Relaxed point defects in MgHg2Se2S (Cmc21)

Each is one defect in a periodic cell, named by the atoms that it adds and removes. Nearby atoms may have rearranged, and its site needn't be the most stable one. Unless it was free, the lattice is the bulk crystal's, which may come from another functional.

One interstitial S atom (Hg24Mg12S13Se24), relaxed in r2SCAN+rVV10 with the lattice free:
73
Lattice="-12.6945 0.0001 0 0 -0.0041 13.8313 19.0416 11.0392 20.7435" pbc="T T T"
S -1.044 0.81 2.239
S 1.09 0.81 2.238
Se -8.306 1.249 2.512
Se -4.342 1.249 2.512
S -6.324 2.579 5.875
Se -2.037 2.489 6.088
Se 2.084 2.491 6.089
Mg 0.024 1.124 6.815
Hg -8.338 1.254 6.766
Hg -4.31 1.255 6.766
S 0.024 1.067 9.262
S 6.37 4.701 9.321
Se -8.338 1.218 9.433
Se -4.309 1.219 9.433
Se -1.965 4.915 9.458
Se 2.011 4.915 9.457
Hg -2.021 2.34 10.128
Hg 2.069 2.34 10.127
Mg -6.324 2.507 10.371
Se -1.974 2.432 12.803
Se 2.021 2.432 12.801
S -6.324 2.575 12.804
S 0.023 6.293 12.805
Se 4.363 6.105 12.904
Se 8.378 6.105 12.903
Hg -2.029 4.951 13.577
Hg 2.075 4.95 13.578
Hg -8.425 1.358 13.683
Hg -4.222 1.357 13.683
Mg 0.024 1.102 13.795
Mg 6.37 4.788 13.824
S 6.37 4.769 16.264
Se -2.02 5.062 16.284
Se 2.066 5.061 16.284
S 12.718 8.492 16.259
Se 4.35 8.656 16.292
Se 8.391 8.655 16.292
Hg 4.365 6.141 17.107
Hg 8.374 6.14 17.107
Mg -6.325 2.54 17.27
Hg -2.287 2.712 17.341
Hg 2.333 2.711 17.342
Mg 0.023 6.276 17.273
S 0.023 6.286 19.71
S 6.371 9.926 19.678
Se 4.366 6.119 19.778
Se 8.377 6.117 19.778
Se 10.675 9.816 19.837
Se 14.76 9.816 19.836
Hg -2.049 5.088 20.645
Hg 2.098 5.091 20.644
Hg 4.334 8.673 20.615
Hg 8.407 8.67 20.615
Mg 6.371 4.796 20.712
Mg 12.718 8.516 20.721
S 12.718 8.473 23.158
Se 4.344 8.449 23.268
Se 8.396 8.449 23.268
Hg 10.603 9.723 23.97
Hg 14.833 9.724 23.971
Hg 4.323 5.927 24.071
Hg 8.418 5.927 24.071
Mg 6.37 9.837 24.105
Mg 0.023 6.271 24.196
S 6.371 9.948 26.548
Se 10.7 9.784 26.668
Se 14.736 9.784 26.669
Hg 4.318 8.678 27.437
Hg 8.424 8.678 27.438
Mg 12.718 8.512 27.647
Hg 10.653 9.718 31.013
Hg 14.782 9.719 31.013
Mg 6.371 9.913 31.074
